Relaxed surfaces of LiFeP2O7 (P21)

Miller indices refer to the conventional cell with roughly a = 4.8 Å, b = 8.1 Å, c = 6.9 Å, beta = 109.4°. A slab's termination, or an adsorbate's site, needn't be the most stable one. Unless it was free, the lattice is the bulk crystal's, which may come from another functional.

A (011) slab (6 Fe, 6 Li, 42 O and 12 P atoms, net moment 0.7 μB), relaxed in r2SCAN+U with the first 25 atoms held:
66
Lattice="4.8377 0 0 -2.304 10.4443 0 0 0 28.6312" pbc="T T F"
O 1.984 7.585 11.338
O 0.965 2.013 12.182
Li 0.47 3.887 12.242
O 3.158 0.753 12.497
O -0.225 5.804 12.484
P 1.89 1.283 13.138
Li 2.064 9.797 13.089
O 1.163 0.195 13.92
P -0.338 6.094 13.972
O 0.219 7.595 14.122
O 2.314 2.425 14.185
O 3.07 6.075 14.453
O 0.549 5.148 14.765
O 1.569 9.473 14.935
P 0.644 8.386 15.454
O 4.301 1.79 15.606
P 2.872 2.264 15.685
Fe 0.518 0.147 15.849
Fe 2.016 5.5 16.011
O -0.624 8.906 16.104
O 2.759 3.662 16.274
O 1.984 1.294 16.45
O 1.371 7.398 16.359
O -1.339 6.166 17.293
Li 3.004 8.04 17.353
Li 0.408 10.282 6.957
O 1.059 8.597 7.052
O 3.02 7.031 7.311
O 2.065 1.481 7.397
Li -0.57 5.899 7.998
P 1.868 7.729 7.963
O 1.009 6.699 8.738
P 1.969 1.864 8.834
O 2.556 3.384 8.966
O 2.428 8.745 9.1
O 0.544 1.931 9.366
O 2.831 0.977 9.736
O -0.985 5.324 9.781
P 2.938 4.212 10.281
O -0.512 8.097 10.622
P 2.891 8.567 10.606
Fe 0.523 6.452 10.689
Fe 4.325 1.351 10.874
O 1.651 4.748 10.9
O 3.661 3.267 11.238
O -2.077 9.956 11.218
O 2.254 9.993 17.577
O 0.844 4.868 17.657
Li 1.959 3.345 18.146
P -0.431 5.421 18.248
O 3.638 4.301 18.988
P 2.105 10.24 19.056
O 0.198 1.25 19.321
O -0.04 6.515 19.352
O 0.669 10.297 19.523
O -1.963 9.167 19.826
O 1.631 2.969 20.29
P 0.601 1.925 20.742
Fe 3.091 4.187 20.824
O 1.877 5.805 20.866
P 0.471 6.364 20.887
Fe -0.403 9.506 20.898
O 4.206 2.582 21.331
O 0.348 7.794 21.407
O 1.169 0.788 21.584
O -0.465 5.389 21.588

A (100) slab (6 Fe, 6 Li, 42 O and 12 P atoms), relaxed in r2SCAN+U:
66
Lattice="6.9774 0 0 0 8.106 0 0 0 28.4045" pbc="T T F"
O 4.574 3.355 7.121
Li 6.305 3.916 7.44
O 2.362 2.443 7.937
O 6.674 5.514 8.118
P 3.653 3.216 8.273
O 6.904 7.988 8.494
Fe 1.131 1.305 8.778
O 6.802 2.645 9.063
O 3.409 4.501 9.067
P 6.597 6.599 9.109
O 4.354 2.203 9.371
O 5.327 6.629 9.972
P 5.7 2.524 10.13
O 2.027 0.536 10.216
O 0.847 6.375 10.167
O 5.6 3.855 10.849
Fe 4.074 5.13 10.797
O 5.9 1.347 11.059
P 1.674 7.391 11.05
Li 4.58 8.007 11.103
O 2.992 6.693 11.341
O 2.928 3.726 11.602
O 0.894 7.767 12.278
O 0.834 2.685 12.521
Li 6.245 4.032 12.739
P 2.136 3.407 12.84
O 4.966 5.458 12.761
Fe 6.682 1.102 12.968
O 5.087 7.959 13.048
O 2.96 2.346 13.723
O 5.47 2.562 13.749
O 1.85 4.649 13.672
P 4.912 6.609 13.741
O 0.336 0.596 14.729
P 4.252 2.556 14.661
O 6.204 6.398 14.678
O 3.695 6.615 14.653
O 4.076 3.906 15.353
Fe 2.481 5.154 15.434
O 4.197 1.405 15.641
P 0.05 7.459 15.561
Li 2.919 8.084 15.664
O 1.353 6.737 15.88
O 1.293 3.712 16.123
O 6.236 7.778 16.8
O 6.173 2.638 17.061
Li 4.584 3.953 17.298
O 3.263 5.398 17.343
P 0.513 3.335 17.351
Fe 5.09 1.075 17.606
O 3.564 7.906 17.553
O 1.341 2.32 18.234
O 0.16 4.586 18.186
P 3.464 6.575 18.272
O 3.838 2.574 18.429
O 4.81 6.253 19.03
O 5.756 0.444 19.335
P 2.568 2.543 19.292
O 2.362 6.696 19.339
Fe 1.056 5.356 19.624
O 2.261 3.932 19.908
P 5.511 7.265 20.129
O 2.491 1.458 20.283
O 6.801 6.492 20.465
Li 2.859 7.967 20.963
O 4.59 7.404 21.28

A (001) slab (4 Fe, 4 Li, 28 O and 8 P atoms), relaxed in r2SCAN+U:
44
Lattice="4.8377 0 0 0 8.106 0 0 0 28.9028" pbc="T T F"
O 2.031 5.528 7.133
P 1.93 4.784 8.374
O 2.77 3.499 8.572
O 0.51 4.461 8.89
O 2.535 5.795 9.583
Fe 4.223 3.213 9.714
Li 4.314 7.987 10.107
O 3.204 1.453 10.346
O 0.967 2.604 10.875
O 1.188 0.116 11.118
P 2.899 5.577 11.088
P 1.916 1.456 11.17
O 3.651 4.242 11.261
O 3.826 6.743 11.414
O 1.634 5.538 11.934
Li 0.507 4.026 12.357
O 2.326 1.732 12.701
Fe 0.521 7.042 12.726
O 4.339 0.434 13.491
P 2.897 0.732 13.825
O 4.606 5.548 13.775
O 2.022 7.593 13.865
O 0.513 3.539 15.036
O 2.767 1.496 15.126
P 4.476 4.784 15.076
O 3.033 4.487 15.41
Fe 2.014 2.989 16.176
O 0.209 5.784 16.2
Li 2.027 8.078 16.544
O 0.901 1.484 16.968
O 3.547 2.69 17.487
O 3.721 0.189 17.64
P 0.619 5.509 17.731
P 4.473 1.524 17.813
O 1.347 4.168 17.783
O 1.567 6.657 18.025
O 4.168 5.505 18.554
Li 3.059 3.934 18.795
Fe 3.149 7.265 19.187
O 0 1.742 19.318
O 2.024 0.407 20.012
O 4.602 7.551 20.329
P 0.604 0.73 20.527
O 0.503 1.474 21.768

A (12-1) slab (8 Fe, 8 Li, 56 O and 16 P atoms, net moment 0.4 μB), relaxed in r2SCAN+U with the first 39 atoms held:
88
Lattice="7.0566 0 0 3.5825 12.1348 0 0 0 27.4088" pbc="T T F"
O 9.114 7.085 11.291
Li 6.516 5.995 11.446
Li 9.443 12.127 11.387
P 4.405 9.843 11.466
O 6.829 1.61 11.838
O 4.071 11.221 12.027
O 4.651 2.693 12.135
O 3.282 4.813 12.098
P 7.18 10.419 12.084
Fe 1.626 0.763 12.206
P 6.234 2.959 12.2
Fe 3.694 6.725 12.3
O 4.084 8.745 12.462
O 6.844 11.855 12.454
O 2.25 2.599 12.699
P 3.459 3.511 12.839
O 5.547 6.269 13.102
O 7.357 9.543 13.299
O 6.569 3.368 13.629
O 1.235 0.706 14.231
O 7.725 6.447 14.211
O 3.069 7.018 14.178
O 3.795 3.725 14.307
Li 4.123 8.767 14.404
Li 1.196 2.635 14.462
P 6.142 6.483 14.483
O 5.092 10.384 14.854
O 5.808 7.861 15.043
O 5.019 1.453 15.114
P 8.917 7.059 15.1
Fe 6.945 9.538 15.222
O 9.97 11.468 15.151
P 4.497 11.734 15.216
Fe 5.431 3.365 15.316
O 5.821 5.385 15.478
O 8.581 8.495 15.471
O 7.57 11.374 15.715
P 5.196 0.151 15.855
O 7.284 2.909 16.118
O 5.713 0.666 6.889
Li 4.316 3.106 8.099
O 0.81 0.925 8.17
P 6.255 0.935 8.218
O 3.167 1.725 8.224
O 4.978 7.364 8.205
O 5.928 2.353 8.81
O 5.05 4.882 8.785
P 1.917 1.715 9.011
O 2.918 6.157 9.06
P 4.531 6.296 9.137
O 8.52 8.262 9.128
Li 5.486 8.862 9.064
O 1.402 3.172 9.206
Fe 6.819 4.043 9.322
O 9.477 11.982 9.297
Fe 9.171 10.077 9.424
O 7.573 5.974 9.632
P 8.772 6.9 9.807
O 3.917 9.573 10.045
O 2.019 0.97 10.34
O 4.84 6.643 10.609
O 6.554 4.082 11.229
O 6.002 9.804 11.158
O 8.401 10.402 11.181
O 2.04 6.15 16.291
O 4.819 12.127 16.654
O 4.742 3.77 17.157
O 6.769 9.39 17.178
O 5.537 0.307 17.34
O 2.386 3.078 17.25
P 7.876 3.112 17.525
Li 5.903 5.424 17.506
O 7.544 4.478 18.11
O 6.888 7.029 18.144
Fe 0.146 0.094 18.176
P 3.586 3.683 18.17
Fe 8.733 6.282 18.16
O 4.799 8.333 18.27
P 6.395 8.493 18.365
O 7.547 1.945 18.477
O 3.154 5.112 18.575
O 2.4 8.069 18.589
Li 8.22 10.133 18.593
O 3.329 10.394 18.706
P 3.581 8.892 19.162
O 3.859 2.799 19.326
O 6.877 9.158 19.598
O 3.811 8.781 20.609
